Relaxed structures: Fd-3m HfMo2(110) on P63/mcm Ti5Si3(10-11)

3 cells of HfMo2(110) on 2 of Ti5Si3(10-11), with [001] along [1-210]; the film is strained by +2.8% and −1.3% in the plane and −0.7% along its normal. The learned potential PET-MAD placed the film on the substrate, for up to three pairs of terminations. DFT then relaxed up to 6 Å on each side of the interface, with the rest of the substrate held and the rest of the film rigid, and the same atoms of each slab alone.

The interface (30 Hf, 60 Mo, 36 Si and 60 Ti atoms), relaxed in r2SCAN+rVV10:
186
Lattice="7.44 0 0 0 16.4391 0 0 0 38.4" pbc="T T F"
Ti 3.822 6.325 7.358
Ti 0.102 14.544 7.358
Si 5.296 4.081 7.51
Si 1.576 12.301 7.51
Si 6.769 0.535 7.692
Si 3.049 8.754 7.692
Ti 1.873 0.364 7.896
Ti 0.12 3.048 7.863
Ti 5.593 8.583 7.896
Ti 3.84 11.268 7.863
Si 1.449 5.218 8.116
Si 5.169 13.437 8.116
Ti 4.697 1.747 8.715
Ti 0.977 9.966 8.715
Ti 6.547 5.961 8.801
Ti 2.827 14.181 8.801
Si 2.264 2.45 9.261
Ti 3.659 4.687 9.312
Si 5.984 10.67 9.261
Ti 7.379 12.906 9.312
Ti 1.847 7.188 9.627
Ti 5.567 15.408 9.627
Si 4.495 7.132 9.723
Si 0.775 15.351 9.723
Ti 0.006 1.443 10.018
Si 5.996 3.623 9.989
Ti 3.726 9.662 10.018
Si 2.276 11.843 9.989
Ti 2.792 0.172 10.673
Ti 0.934 4.308 10.657
Ti 6.512 8.392 10.673
Ti 4.654 12.528 10.657
Si 5.184 0.898 11.238
Si 1.465 9.118 11.238
Ti 3.745 3.089 11.308
Ti 0.025 11.308 11.308
Ti 5.594 5.53 11.68
Si 2.925 5.567 11.653
Ti 1.874 13.75 11.68
Si 6.645 13.786 11.653
Ti 3.713 8.043 12.02
Ti 7.433 16.262 12.02
Si 1.47 2.001 12.077
Si 5.19 10.22 12.077
Ti 6.51 2.698 12.651
Ti 0.93 6.808 12.652
Ti 2.79 10.918 12.651
Ti 4.65 15.028 12.652
Ti 3.709 1.497 13.331
Si 5.984 7.527 13.263
Ti 0.004 9.703 13.333
Si 2.267 15.749 13.261
Si 4.52 3.962 13.64
Ti 1.869 3.949 13.679
Si 0.805 12.169 13.666
Ti 5.597 12.175 13.686
Si 5.972 0.402 14.05
Ti 3.704 6.427 13.982
Ti 7.425 14.649 13.982
Si 2.262 8.598 14.092
Ti 6.523 5.203 14.584
Ti 2.809 13.431 14.579
Ti 0.919 1.131 14.672
Ti 4.655 9.355 14.696
Si 1.424 5.931 15.241
Si 5.145 14.164 15.261
Ti 0.034 8.131 15.391
Ti 3.766 16.335 15.371
Ti 5.561 2.361 15.589
Ti 1.894 10.546 15.625
Si 2.927 2.323 15.722
Si 6.683 10.601 15.685
Ti 3.67 4.812 15.976
Si 5.209 6.944 16.038
Ti 7.366 13.095 16.001
Si 1.524 15.241 16.006
Ti 6.561 16.022 16.53
Ti 0.904 3.609 16.578
Ti 2.769 7.708 16.625
Ti 4.729 11.864 16.667
Si 5.968 4.394 17.043
Si 2.324 12.604 16.988
Ti 0.016 6.528 17.483
Ti 5.562 8.927 17.516
Ti 3.759 14.747 17.608
Ti 1.902 0.694 17.711
Si 4.603 0.756 17.715
Si 0.782 8.998 18.001
Ti 3.927 3.219 18.124
Ti 0.32 11.551 18.093
Ti 6.726 2.082 18.217
Si 2.155 5.206 18.173
Ti 3.159 10.226 18.318
Ti 0.87 14.357 18.34
Ti 4.62 6.148 18.524
Si 5.778 13.295 18.602
Mo 6.944 4.636 19.337
Mo 2.472 7.58 19.336
Mo 6.394 15.891 19.271
Mo 1.892 2.638 19.379
Mo 2.665 12.92 19.415
Mo 6.152 10.338 19.502
Mo 4.44 0.903 20.371
Hf 7.22 7.603 20.585
Mo 4.431 8.948 20.622
Mo 4.622 3.505 20.713
Hf 1.609 10.375 20.749
Mo 4.423 11.731 20.746
Mo 4.525 14.526 20.67
Hf 1.738 15.861 20.703
Hf 7.307 13.12 20.84
Hf 1.903 4.963 20.875
Hf 7.257 2.09 20.951
Mo 4.63 6.256 20.988
Mo 2.673 2.167 21.956
Mo 6.483 4.877 22.027
Mo 2.603 7.667 22.007
Mo 2.661 13.132 22.047
Mo 6.33 15.849 21.967
Mo 6.332 10.383 22.061
Mo 0.798 0.78 23.342
Hf 5.399 2.147 23.344
Hf 5.433 7.664 23.347
Mo 0.763 9.012 23.333
Hf 3.556 10.384 23.343
Hf 5.423 13.147 23.349
Mo 0.79 14.51 23.347
Hf 3.58 15.88 23.291
Mo 0.826 3.531 23.385
Hf 3.611 4.9 23.403
Mo 0.788 6.287 23.353
Mo 0.783 11.765 23.369
Mo 2.645 2.169 24.667
Mo 6.366 4.908 24.665
Mo 2.645 7.649 24.667
Mo 6.366 10.388 24.665
Mo 2.645 13.128 24.667
Mo 6.366 15.867 24.665
Mo 4.505 0.796 25.988
Hf 7.299 2.167 25.99
Mo 4.505 3.538 25.989
Hf 1.712 4.908 25.989
Mo 4.505 6.276 25.988
Hf 7.299 7.647 25.99
Mo 4.505 9.018 25.989
Hf 1.712 10.387 25.989
Mo 4.505 11.756 25.988
Hf 7.299 13.127 25.99
Mo 4.505 14.497 25.989
Hf 1.712 15.867 25.989
Mo 2.624 2.167 27.285
Mo 6.39 4.907 27.282
Mo 2.624 7.647 27.285
Mo 6.39 10.387 27.282
Mo 2.624 13.126 27.285
Mo 6.39 15.867 27.282
Hf 5.393 2.17 28.599
Hf 3.623 4.91 28.6
Hf 5.393 7.65 28.599
Hf 3.623 10.39 28.6
Hf 5.393 13.13 28.599
Hf 3.623 15.87 28.6
Mo 0.786 0.797 28.652
Mo 0.788 3.537 28.652
Mo 0.786 6.277 28.652
Mo 0.788 9.017 28.652
Mo 0.786 11.757 28.652
Mo 0.788 14.496 28.652
Mo 2.662 2.169 30.015
Mo 6.36 4.91 30.007
Mo 2.662 7.649 30.015
Mo 6.36 10.389 30.007
Mo 2.662 13.129 30.015
Mo 6.36 15.869 30.007
Mo 4.509 0.797 31.126
Hf 7.233 2.171 31.083
Mo 4.503 3.542 31.123
Hf 1.783 4.913 31.087
Mo 4.509 6.276 31.126
Hf 7.233 7.651 31.083
Mo 4.503 9.022 31.123
Hf 1.783 10.393 31.087
Mo 4.509 11.756 31.126
Hf 7.233 13.13 31.083
Mo 4.503 14.501 31.123
Hf 1.783 15.873 31.087

The strained slab of Fd-3m HfMo2(110) alone (30 Hf and 60 Mo atoms), relaxed in r2SCAN+rVV10:
90
Lattice="7.44 0 0 0 16.4391 0 0 0 25.6" pbc="T T F"
Mo 2.576 2.14 7.041
Mo 6.411 4.876 7.041
Mo 2.576 7.62 7.041
Mo 6.411 10.356 7.041
Mo 2.576 13.1 7.041
Mo 6.411 15.835 7.041
Mo 4.492 0.771 8.081
Mo 4.494 3.511 8.079
Mo 4.492 6.251 8.081
Mo 4.493 8.991 8.079
Mo 4.492 11.731 8.081
Mo 4.494 14.471 8.079
Hf 7.283 2.142 8.223
Hf 1.703 4.881 8.224
Hf 7.283 7.622 8.223
Hf 1.703 10.361 8.224
Hf 7.283 13.101 8.223
Hf 1.703 15.841 8.224
Mo 2.626 2.142 9.46
Mo 6.359 4.881 9.459
Mo 2.626 7.621 9.46
Mo 6.359 10.361 9.459
Mo 2.626 13.101 9.46
Mo 6.36 15.841 9.459
Mo 0.773 0.772 10.808
Hf 5.417 2.142 10.768
Mo 0.773 3.511 10.808
Hf 3.569 4.881 10.768
Mo 0.773 6.251 10.808
Hf 5.417 7.622 10.768
Mo 0.773 8.991 10.808
Hf 3.569 10.361 10.768
Mo 0.773 11.731 10.808
Hf 5.417 13.101 10.768
Mo 0.773 14.471 10.808
Hf 3.569 15.841 10.768
Mo 2.633 2.142 12.102
Mo 6.353 4.881 12.1
Mo 2.633 7.622 12.102
Mo 6.353 10.361 12.1
Mo 2.633 13.101 12.102
Mo 6.353 15.841 12.1
Mo 4.492 0.769 13.423
Hf 7.286 2.14 13.425
Mo 4.492 3.511 13.424
Hf 1.7 4.881 13.425
Mo 4.492 6.249 13.423
Hf 7.286 7.62 13.425
Mo 4.492 8.991 13.424
Hf 1.7 10.361 13.425
Mo 4.492 11.729 13.423
Hf 7.286 13.1 13.425
Mo 4.492 14.47 13.424
Hf 1.7 15.84 13.425
Mo 2.611 2.14 14.72
Mo 6.378 4.88 14.717
Mo 2.611 7.62 14.72
Mo 6.378 10.36 14.717
Mo 2.611 13.099 14.72
Mo 6.378 15.84 14.717
Hf 5.381 2.143 16.034
Hf 3.611 4.883 16.035
Hf 5.381 7.623 16.034
Hf 3.611 10.363 16.035
Hf 5.381 13.102 16.034
Hf 3.611 15.843 16.035
Mo 0.773 0.77 16.087
Mo 0.775 3.51 16.087
Mo 0.773 6.25 16.087
Mo 0.775 8.99 16.087
Mo 0.773 11.73 16.087
Mo 0.775 14.47 16.087
Mo 2.65 2.142 17.45
Mo 6.348 4.883 17.442
Mo 2.65 7.622 17.45
Mo 6.348 10.362 17.442
Mo 2.65 13.102 17.45
Mo 6.348 15.842 17.442
Hf 7.221 2.144 18.518
Hf 1.77 4.886 18.522
Hf 7.221 7.624 18.518
Hf 1.77 10.366 18.522
Hf 7.221 13.104 18.518
Hf 1.77 15.846 18.522
Mo 4.497 0.77 18.561
Mo 4.49 3.515 18.559
Mo 4.497 6.249 18.561
Mo 4.49 8.995 18.559
Mo 4.497 11.729 18.561
Mo 4.49 14.474 18.559

The interface (30 Hf, 60 Mo, 36 Si and 60 Ti atoms), relaxed in r2SCAN+rVV10:
186
Lattice="7.44 0 0 0 16.4391 0 0 0 38.4" pbc="T T F"
Ti 2.867 3.226 7.351
Ti 6.587 11.446 7.351
Ti 0.735 7.548 7.519
Ti 4.455 15.768 7.519
Ti 3.834 6.309 7.735
Ti 0.114 14.529 7.735
Si 5.199 4.103 7.759
Si 1.48 12.323 7.759
Si 6.68 0.494 8.059
Si 2.96 8.714 8.059
Ti 1.885 0.514 8.29
Ti 0.064 3.029 8.307
Ti 5.605 8.733 8.29
Ti 3.784 11.248 8.307
Si 1.495 5.2 8.422
Si 5.215 13.42 8.422
Ti 4.647 1.757 9.1
Ti 0.927 9.977 9.1
Ti 6.514 5.914 9.163
Ti 2.794 14.133 9.163
Si 2.248 2.502 9.737
Si 5.968 10.722 9.737
Ti 3.691 4.692 9.783
Ti 7.411 12.912 9.783
Ti 1.857 7.146 10.096
Si 4.511 7.136 10.112
Si 0.791 15.356 10.112
Ti 5.577 15.365 10.096
Ti 7.437 1.421 10.424
Ti 3.717 9.641 10.424
Si 5.991 3.591 10.471
Si 2.271 11.811 10.471
Ti 2.803 0.171 11.087
Ti 0.921 4.318 11.099
Ti 6.523 8.39 11.087
Ti 4.641 12.538 11.099
Si 5.186 0.901 11.665
Si 1.466 9.12 11.665
Ti 3.737 3.086 11.778
Ti 0.017 11.305 11.778
Ti 5.587 5.538 12.097
Si 2.917 5.552 12.101
Ti 1.867 13.757 12.097
Si 6.637 13.771 12.101
Ti 3.72 8.021 12.418
Ti 0 16.241 12.418
Si 1.459 1.98 12.516
Si 5.179 10.2 12.516
Ti 6.51 2.698 13.085
Ti 0.93 6.808 13.085
Ti 2.79 10.918 13.085
Ti 4.65 15.028 13.085
Si 2.239 15.765 13.57
Ti 3.727 1.489 13.739
Si 6.003 7.503 13.712
Ti 0.019 9.672 13.757
Ti 1.862 3.97 14.079
Si 4.534 3.952 14.094
Si 0.798 12.167 14.115
Ti 5.588 12.223 14.053
Ti 3.731 6.402 14.433
Si 2.258 8.581 14.531
Ti 0.023 14.674 14.462
Si 5.958 0.37 14.57
Ti 4.633 9.322 15.031
Ti 0.912 1.093 15.07
Ti 6.518 5.211 15.072
Ti 2.771 13.456 15.109
Ti 3.586 16.202 15.636
Si 1.431 5.93 15.691
Si 5.181 14.181 15.741
Ti 5.625 2.464 16.046
Ti 0.052 8.232 15.964
Si 6.605 10.637 15.955
Si 2.909 2.329 16.092
Ti 1.899 10.614 16.062
Ti 3.835 4.8 16.462
Si 5.247 7.05 16.502
Ti 0.044 13.043 16.455
Si 1.391 15.261 16.63
Ti 4.561 11.865 16.786
Ti 0.879 3.613 16.896
Ti 2.862 7.57 17
Ti 6.407 15.891 17.363
Si 4.295 0.961 17.542
Ti 7.379 6.556 17.948
Ti 5.005 9.22 17.904
Si 2.221 12.405 17.953
Si 5.934 4.269 18.13
Ti 3.571 14.696 18.063
Ti 1.734 0.84 18.209
Si 1.546 9.17 18.231
Ti 7.353 11.147 18.281
Si 2.148 5.439 18.408
Si 5.92 13.362 18.453
Ti 3.412 3.233 18.556
Mo 4.53 6.285 19.017
Mo 0.699 14.398 19.037
Mo 0.567 3.436 19.442
Mo 4.324 11.649 19.376
Mo 6.991 8.767 19.507
Mo 4.462 0.671 19.79
Mo 2.227 7.546 20.27
Mo 2.155 10.214 20.578
Mo 2.309 12.997 20.591
Hf 7.166 0.63 20.7
Mo 2.423 15.734 20.708
Mo 2.422 2.048 20.81
Hf 5.195 3.442 20.844
Mo 2.463 4.852 20.817
Hf 6.965 6.112 20.786
Hf 5.19 14.423 20.784
Hf 4.822 8.871 20.892
Hf 6.896 11.689 20.913
Mo 0.502 3.408 22.017
Mo 4.191 6.17 21.968
Mo 0.423 8.892 21.966
Mo 4.126 11.662 22.005
Mo 0.54 14.384 21.959
Mo 4.269 0.663 22.179
Hf 1.417 6.17 23.311
Mo 6.034 7.539 23.346
Hf 3.179 8.907 23.338
Hf 1.401 11.637 23.325
Mo 6.066 13.018 23.349
Hf 3.259 14.349 23.349
Hf 1.435 0.665 23.36
Mo 6.106 2.051 23.39
Hf 3.277 3.446 23.384
Mo 6.075 4.798 23.373
Mo 6.009 10.26 23.377
Mo 6.12 15.731 23.366
Mo 4.2 0.679 24.675
Mo 0.479 3.419 24.678
Mo 4.2 6.158 24.675
Mo 0.479 8.899 24.678
Mo 4.2 11.638 24.675
Mo 0.479 14.379 24.678
Hf 6.986 0.678 26
Mo 2.339 2.046 25.998
Hf 5.133 3.418 26.001
Mo 2.339 4.788 26
Hf 6.986 6.158 26
Mo 2.339 7.526 25.998
Hf 5.133 8.897 26.001
Mo 2.339 10.268 26
Hf 6.986 11.638 26
Mo 2.339 13.006 25.998
Hf 5.133 14.377 26.001
Mo 2.339 15.747 26
Mo 4.224 0.678 27.293
Mo 0.458 3.417 27.296
Mo 4.224 6.158 27.293
Mo 0.458 8.897 27.296
Mo 4.224 11.637 27.293
Mo 0.458 14.376 27.296
Hf 1.457 0.681 28.61
Hf 3.227 3.42 28.61
Hf 1.457 6.16 28.61
Hf 3.227 8.9 28.61
Hf 1.457 11.64 28.61
Hf 3.227 14.38 28.61
Mo 6.06 2.047 28.663
Mo 6.062 4.787 28.663
Mo 6.06 7.527 28.663
Mo 6.062 10.267 28.663
Mo 6.06 13.007 28.663
Mo 6.062 15.747 28.663
Mo 4.194 0.68 30.018
Mo 0.496 3.419 30.025
Mo 4.194 6.16 30.018
Mo 0.496 8.899 30.025
Mo 4.194 11.639 30.018
Mo 0.496 14.379 30.025
Hf 7.057 0.684 31.097
Mo 2.343 2.047 31.137
Hf 5.067 3.421 31.093
Mo 2.337 4.792 31.134
Hf 7.057 6.163 31.097
Mo 2.343 7.527 31.137
Hf 5.067 8.901 31.093
Mo 2.337 10.272 31.134
Hf 7.057 11.643 31.097
Mo 2.343 13.006 31.137
Hf 5.067 14.381 31.093
Mo 2.337 15.752 31.134

The interface (30 Hf, 60 Mo, 36 Si and 60 Ti atoms), relaxed in r2SCAN+rVV10:
186
Lattice="7.44 0 0 0 16.4391 0 0 0 38.4" pbc="T T F"
Ti 2.867 3.226 7.142
Ti 6.587 11.446 7.142
Ti 0.735 7.548 7.31
Ti 4.455 15.768 7.31
Ti 3.834 6.309 7.526
Ti 0.114 14.529 7.526
Si 5.199 4.103 7.55
Si 1.48 12.323 7.55
Si 6.68 0.494 7.851
Si 2.96 8.714 7.851
Ti 1.885 0.514 8.081
Ti 0.064 3.029 8.098
Ti 5.605 8.733 8.081
Ti 3.784 11.248 8.098
Si 1.495 5.2 8.213
Si 5.215 13.42 8.213
Ti 4.647 1.757 8.891
Ti 0.927 9.977 8.891
Ti 6.514 5.914 8.954
Ti 2.794 14.133 8.954
Si 2.248 2.502 9.529
Si 5.968 10.722 9.529
Ti 3.691 4.692 9.574
Ti 7.411 12.912 9.574
Ti 1.857 7.146 9.887
Si 4.511 7.136 9.903
Si 0.791 15.356 9.903
Ti 5.577 15.365 9.887
Ti 7.437 1.421 10.215
Ti 3.717 9.641 10.215
Si 5.991 3.591 10.262
Si 2.271 11.811 10.262
Ti 2.803 0.171 10.878
Ti 0.921 4.318 10.89
Ti 6.523 8.39 10.878
Ti 4.641 12.538 10.89
Si 5.186 0.901 11.457
Si 1.466 9.12 11.457
Ti 3.737 3.086 11.569
Ti 0.017 11.305 11.569
Ti 5.587 5.538 11.888
Si 2.917 5.552 11.892
Ti 1.867 13.757 11.888
Si 6.637 13.771 11.892
Ti 3.72 8.021 12.21
Ti 0 16.241 12.21
Si 1.459 1.98 12.308
Si 5.179 10.2 12.308
Ti 6.51 2.698 12.876
Ti 0.93 6.808 12.877
Ti 2.79 10.918 12.876
Ti 4.65 15.028 12.877
Si 6.016 7.529 13.437
Si 2.213 15.737 13.465
Ti 3.689 1.533 13.595
Ti 0 9.717 13.567
Si 4.597 3.983 13.807
Ti 1.909 3.957 13.921
Si 0.781 12.187 13.88
Ti 5.553 12.169 13.911
Ti 3.787 6.457 14.232
Si 2.288 8.635 14.243
Ti 7.335 14.642 14.228
Si 5.942 0.434 14.307
Ti 0.893 1.162 14.867
Ti 6.619 5.227 14.851
Ti 4.691 9.303 14.865
Ti 2.709 13.434 14.943
Ti 0.08 8.055 15.537
Ti 3.664 16.268 15.511
Si 1.576 5.902 15.594
Si 5.084 14.078 15.572
Ti 1.868 10.571 15.822
Si 2.944 2.272 16.028
Ti 5.69 2.334 16.019
Si 6.629 10.535 15.957
Ti 3.918 4.698 16.066
Ti 7.389 13.048 16.22
Si 1.319 15.278 16.274
Si 5.371 6.926 16.494
Ti 2.947 7.897 16.712
Ti 4.52 11.735 16.839
Ti 6.313 15.971 16.859
Ti 1.169 3.732 17.074
Si 6.159 4.551 17.381
Si 2.151 12.487 17.395
Si 0.897 9.048 17.731
Ti 3.437 14.687 17.688
Si 3.981 0.802 17.788
Ti 1.251 0.854 17.852
Si 2.748 5.714 17.905
Ti 5.205 9.137 17.907
Ti 0.29 6.509 17.996
Si 5.713 13.599 18.186
Ti 4.103 3.381 18.333
Ti 0.048 11.435 18.323
Mo 2.583 10.285 19.291
Hf 5.069 6.199 19.502
Hf 0.339 14.542 19.474
Mo 2.403 7.655 19.557
Mo 2.527 2.092 19.741
Hf 7.106 3.488 19.722
Hf 5.6 0.682 19.808
Mo 2.718 12.935 19.768
Hf 5.266 11.5 19.898
Mo 2.86 15.889 19.866
Mo 2.249 4.741 19.968
Hf 7.098 8.913 20.01
Mo 4.305 8.884 20.868
Mo 4.601 14.38 20.866
Mo 0.814 0.737 20.955
Mo 4.396 3.451 21.02
Mo 0.549 6.209 20.968
Mo 0.757 11.649 20.965
Mo 6.311 2.047 22.326
Mo 6.23 4.82 22.296
Hf 3.433 6.189 22.314
Mo 6.196 7.529 22.332
Hf 1.646 8.921 22.32
Hf 3.508 11.62 22.34
Mo 6.354 13.021 22.311
Hf 1.723 14.384 22.331
Mo 6.379 15.715 22.283
Hf 3.567 0.687 22.376
Hf 1.594 3.416 22.396
Mo 6.282 10.279 22.389
Mo 0.731 0.674 23.646
Mo 4.429 3.424 23.645
Mo 4.403 8.912 23.627
Mo 0.743 11.653 23.646
Mo 4.483 14.364 23.625
Mo 0.684 6.177 23.652
Hf 5.374 0.686 24.969
Mo 2.58 2.056 24.968
Hf 7.227 3.426 24.968
Mo 2.58 4.794 24.967
Hf 5.374 6.165 24.969
Mo 2.58 7.536 24.968
Hf 7.227 8.906 24.968
Mo 2.58 10.274 24.967
Hf 5.374 11.645 24.969
Mo 2.58 13.015 24.968
Hf 7.227 14.385 24.968
Mo 2.58 15.754 24.967
Mo 0.721 0.686 26.29
Mo 4.44 3.427 26.293
Mo 0.721 6.166 26.29
Mo 4.44 8.907 26.293
Mo 0.721 11.646 26.29
Mo 4.44 14.386 26.293
Hf 3.512 0.69 27.613
Mo 6.302 2.055 27.589
Hf 1.654 3.429 27.611
Mo 6.302 4.795 27.592
Hf 3.512 6.17 27.613
Mo 6.302 7.535 27.589
Hf 1.654 8.909 27.611
Mo 6.302 10.275 27.592
Hf 3.512 11.649 27.613
Mo 6.302 13.014 27.589
Hf 1.654 14.388 27.611
Mo 6.302 15.755 27.592
Mo 0.695 0.687 28.917
Mo 4.47 3.427 28.917
Mo 0.695 6.167 28.917
Mo 4.47 8.907 28.917
Mo 0.695 11.647 28.917
Mo 4.47 14.387 28.917
Hf 5.377 0.691 30.188
Hf 7.232 3.433 30.187
Hf 5.377 6.17 30.188
Hf 7.232 8.912 30.187
Hf 5.377 11.65 30.188
Hf 7.232 14.392 30.187
Mo 2.583 2.054 30.258
Mo 2.583 4.793 30.257
Mo 2.583 7.534 30.258
Mo 2.583 10.273 30.257
Mo 2.583 13.014 30.258
Mo 2.583 15.752 30.257
Mo 0.724 0.686 31.357
Mo 4.447 3.42 31.357
Mo 0.724 6.166 31.357
Mo 4.447 8.9 31.357
Mo 0.724 11.646 31.357
Mo 4.447 14.38 31.357

The strained slab of Fd-3m HfMo2(110) alone (30 Hf and 60 Mo atoms), relaxed in r2SCAN+rVV10:
90
Lattice="7.44 0 0 0 16.4391 0 0 0 25.6" pbc="T T F"
Mo 2.614 2.017 7.026
Mo 2.62 4.75 7.026
Mo 2.625 7.491 7.031
Mo 2.637 10.236 7.028
Mo 2.631 12.973 7.027
Mo 2.629 15.713 7.031
Hf 5.379 0.648 7.12
Hf 7.305 3.386 7.122
Hf 5.38 6.124 7.121
Hf 7.313 8.867 7.121
Hf 5.387 11.605 7.122
Hf 7.312 14.345 7.121
Mo 0.823 0.649 8.21
Mo 4.432 3.387 8.214
Mo 0.823 6.125 8.21
Mo 4.429 8.868 8.21
Mo 0.823 11.607 8.213
Mo 4.43 14.345 8.211
Hf 3.529 0.649 9.566
Mo 6.345 2.017 9.558
Hf 1.723 3.387 9.564
Mo 6.347 4.758 9.559
Hf 3.529 6.124 9.566
Mo 6.346 7.498 9.556
Hf 1.724 8.868 9.565
Mo 6.347 10.237 9.558
Hf 3.53 11.606 9.565
Mo 6.346 12.977 9.558
Hf 1.724 14.344 9.565
Mo 6.347 15.717 9.556
Mo 0.763 0.647 10.899
Mo 4.487 3.387 10.901
Mo 0.763 6.127 10.899
Mo 4.49 8.867 10.9
Mo 0.765 11.607 10.9
Mo 4.49 14.346 10.9
Hf 5.42 0.647 12.207
Mo 2.626 2.018 12.206
Hf 7.273 3.388 12.206
Mo 2.626 4.756 12.205
Hf 5.42 6.127 12.207
Mo 2.626 7.497 12.206
Hf 7.273 8.867 12.206
Mo 2.626 10.236 12.205
Hf 5.42 11.607 12.207
Mo 2.626 12.977 12.206
Hf 7.273 14.347 12.206
Mo 2.626 15.715 12.205
Mo 0.767 0.648 13.528
Mo 4.486 3.389 13.53
Mo 0.767 6.128 13.528
Mo 4.486 8.868 13.53
Mo 0.767 11.607 13.528
Mo 4.486 14.348 13.53
Mo 6.348 2.017 14.827
Hf 1.7 3.391 14.849
Mo 6.348 4.757 14.83
Mo 6.348 7.496 14.827
Hf 1.7 8.87 14.849
Mo 6.348 10.236 14.83
Mo 6.348 12.976 14.827
Hf 1.7 14.35 14.849
Mo 6.348 15.716 14.83
Hf 3.558 0.651 14.851
Hf 3.558 6.131 14.851
Hf 3.558 11.611 14.851
Mo 0.741 0.649 16.155
Mo 4.516 3.389 16.155
Mo 0.741 6.129 16.155
Mo 4.516 8.869 16.155
Mo 0.741 11.608 16.155
Mo 4.516 14.348 16.155
Hf 5.423 0.652 17.425
Hf 7.279 3.394 17.425
Hf 5.423 6.132 17.425
Hf 7.279 8.874 17.425
Hf 5.423 11.612 17.425
Hf 7.279 14.354 17.425
Mo 2.629 2.016 17.496
Mo 2.629 4.755 17.495
Mo 2.629 7.496 17.496
Mo 2.629 10.234 17.495
Mo 2.629 12.975 17.496
Mo 2.629 15.714 17.495
Mo 0.77 0.648 18.595
Mo 4.492 3.382 18.595
Mo 0.77 6.128 18.595
Mo 4.492 8.862 18.595
Mo 0.77 11.607 18.595
Mo 4.492 14.341 18.595
